Relaxed structures: Zn(0001) on Hf-ended SrHfO3(101) (orthorhombic perovskite structure)

The metal film is strained to fit the substrate, and the learned potential PET-MAD placed it. DFT then relaxed the substrate's upper half and the film's two nearest planes, with the rest of the film rigid.

The substrate's slab alone (24 Hf, 72 O and 24 Sr atoms), relaxed in r2SCAN+rVV10:
120
Lattice="8.1563 -8.1393 0 8.1563 8.1393 0 0 0 31.4305" pbc="T T F"
O 6.045 -4.402 5.519
O 10.437 -3.723 5.5
O 2.281 -0.348 5.5
O 10.438 -0.348 5.5
O 6.045 0.331 5.519
O 14.201 0.331 5.519
O 6.045 3.737 5.519
O 10.437 4.416 5.5
Sr 4.061 -2.036 5.59
Sr 8.526 -2.035 5.574
Sr 12.217 -2.036 5.59
Sr 8.526 6.104 5.574
Sr 7.92 -6.105 5.688
Sr 4.154 2.034 5.717
Sr 7.92 2.034 5.688
Sr 12.31 2.034 5.717
O 9.945 -6.105 7.154
O 9.945 2.034 7.154
O 8.219 -3.698 7.348
O 8.219 -0.373 7.348
O 8.219 4.441 7.348
O 8.219 7.766 7.348
O 5.749 -2.035 7.35
O 13.905 -2.035 7.35
Hf 6.171 -4.058 7.513
Hf 10.256 -4.092 7.498
Hf 2.1 0.021 7.498
Hf 6.171 -0.013 7.513
Hf 10.256 0.021 7.498
Hf 14.327 -0.013 7.513
Hf 10.256 4.048 7.498
Hf 6.171 4.082 7.513
O 4.136 0.376 7.739
O 12.293 0.376 7.739
O 4.136 3.692 7.739
O 12.293 3.692 7.739
O 6.572 -6.105 7.79
O 2.399 -2.035 7.832
O 10.555 -2.036 7.832
O 6.572 2.034 7.79
Sr 4.247 -2.035 9.549
Sr 8.297 -2.035 9.475
Sr 12.403 -2.035 9.549
Sr 8.297 6.104 9.475
O 10.022 -4.372 9.585
O 6.409 -3.755 9.592
O 6.409 -0.316 9.592
O 14.565 -0.316 9.592
O 1.866 0.301 9.585
O 10.022 0.301 9.585
O 10.022 3.768 9.585
O 6.409 4.384 9.592
Sr 8.139 -6.105 9.743
Sr 4.013 2.034 9.701
Sr 8.139 2.034 9.743
Sr 12.169 2.034 9.701
O 5.948 2.036 11.267
O 14.104 2.036 11.267
O 4.131 -3.784 11.391
O 12.287 -3.784 11.391
O 9.923 -2.035 11.365
O 4.131 -0.284 11.391
O 12.287 -0.284 11.391
O 9.923 6.105 11.365
Hf 6.18 -4.064 11.605
Hf 10.239 -4.062 11.611
Hf 2.082 -0.007 11.611
Hf 6.18 -0.004 11.605
Hf 10.239 -0.007 11.611
Hf 14.337 -0.004 11.605
Hf 6.18 4.075 11.605
Hf 10.239 4.077 11.611
O 8.209 -7.83 11.861
O 8.209 -4.377 11.862
O 8.209 0.309 11.861
O 2.427 2.035 11.9
O 10.583 2.035 11.9
O 8.209 3.762 11.862
O 6.386 -2.034 12.009
O 6.386 6.106 12.009
O 5.925 -4.379 13.66
O 10.45 -3.724 13.673
Sr 4.247 -2.034 13.677
Sr 12.404 -2.034 13.677
O 2.293 -0.345 13.673
O 10.449 -0.345 13.673
O 5.927 0.316 13.66
O 14.083 0.316 13.66
O 5.925 3.76 13.66
O 10.449 4.415 13.673
Sr 8.171 -6.103 13.838
Sr 8.259 -2.034 13.753
Sr 8.171 2.036 13.838
Sr 8.259 6.106 13.753
Sr 4.054 2.037 13.876
Sr 12.21 2.037 13.876
O 10.187 -6.103 15.449
O 8.202 -4.026 15.396
O 6.15 -2.033 15.4
O 0.045 -0.04 15.396
O 8.202 -0.04 15.396
O 10.187 2.036 15.449
O 8.202 4.113 15.396
O 6.15 6.107 15.4
Hf 6.145 -4.102 15.588
Hf 10.259 -4.004 15.609
Hf 2.103 -0.063 15.608
Hf 10.259 -0.063 15.608
Hf 6.145 0.037 15.587
Hf 14.302 0.037 15.587
Hf 6.145 4.037 15.588
Hf 10.259 4.135 15.609
O 4.123 -4.116 15.781
O 4.123 0.05 15.78
O 12.279 0.05 15.78
O 4.123 4.024 15.781
O 6.285 -6.102 15.916
O 6.285 2.037 15.916
O 10.19 -2.034 16.038
O 10.19 6.106 16.038

The strained film alone (92 Zn atoms), relaxed in r2SCAN+rVV10:
92
Lattice="8.1563 -8.1393 0 8.1563 8.1393 0 0 0 31.4305" pbc="T T F"
Zn 10.653 -5.58 18.329
Zn 8.171 -5.227 18.329
Zn 5.688 -4.873 18.329
Zn 12.072 -3.457 18.329
Zn 9.589 -3.103 18.329
Zn 7.107 -2.749 18.329
Zn 4.625 -2.395 18.329
Zn 2.142 -2.042 18.329
Zn 13.49 -1.334 18.329
Zn 11.008 -0.98 18.329
Zn 8.525 -0.626 18.329
Zn 6.043 -0.272 18.329
Zn 3.561 0.082 18.329
Zn 1.078 0.436 18.329
Zn 14.909 0.789 18.329
Zn 12.426 1.143 18.329
Zn 9.944 1.497 18.329
Zn 7.462 1.851 18.329
Zn 4.979 2.205 18.329
Zn 11.362 3.621 18.329
Zn 8.88 3.974 18.329
Zn 6.398 4.328 18.329
Zn 7.816 6.451 18.329
Zn 8.12 -6.736 20.75
Zn 9.539 -4.613 20.75
Zn 7.057 -4.259 20.75
Zn 4.574 -3.905 20.75
Zn 13.44 -2.843 20.75
Zn 10.957 -2.489 20.75
Zn 8.475 -2.135 20.75
Zn 5.993 -1.782 20.75
Zn 3.51 -1.428 20.75
Zn 14.858 -0.72 20.75
Zn 12.376 -0.366 20.75
Zn 9.894 -0.012 20.75
Zn 7.411 0.342 20.75
Zn 4.929 0.696 20.75
Zn 2.446 1.05 20.75
Zn 13.794 1.757 20.75
Zn 11.312 2.111 20.75
Zn 8.83 2.465 20.75
Zn 6.347 2.819 20.75
Zn 3.865 3.173 20.75
Zn 10.248 4.588 20.75
Zn 7.766 4.942 20.75
Zn 9.184 7.065 20.75
Zn 10.696 -5.559 23.061
Zn 8.214 -5.206 23.061
Zn 5.731 -4.852 23.061
Zn 12.115 -3.436 23.061
Zn 9.632 -3.082 23.061
Zn 7.15 -2.728 23.061
Zn 4.667 -2.374 23.061
Zn 2.185 -2.021 23.061
Zn 13.533 -1.313 23.061
Zn 11.051 -0.959 23.061
Zn 8.568 -0.605 23.061
Zn 6.086 -0.251 23.061
Zn 3.604 0.103 23.061
Zn 1.121 0.456 23.061
Zn 14.952 0.81 23.061
Zn 12.469 1.164 23.061
Zn 9.987 1.518 23.061
Zn 7.504 1.872 23.061
Zn 5.022 2.226 23.061
Zn 11.405 3.641 23.061
Zn 8.923 3.995 23.061
Zn 6.441 4.349 23.061
Zn 7.859 6.472 23.061
Zn 8.095 -6.739 25.432
Zn 9.514 -4.616 25.432
Zn 7.032 -4.262 25.432
Zn 4.549 -3.908 25.432
Zn 13.415 -2.846 25.432
Zn 10.932 -2.492 25.432
Zn 8.45 -2.139 25.432
Zn 5.968 -1.785 25.432
Zn 3.485 -1.431 25.432
Zn 14.833 -0.723 25.432
Zn 12.351 -0.369 25.432
Zn 9.869 -0.015 25.432
Zn 7.386 0.339 25.432
Zn 4.904 0.693 25.432
Zn 2.422 1.046 25.432
Zn 13.769 1.754 25.432
Zn 11.287 2.108 25.432
Zn 8.805 2.462 25.432
Zn 6.322 2.816 25.432
Zn 3.84 3.17 25.432
Zn 10.223 4.585 25.432
Zn 7.741 4.939 25.432
Zn 9.159 7.062 25.432
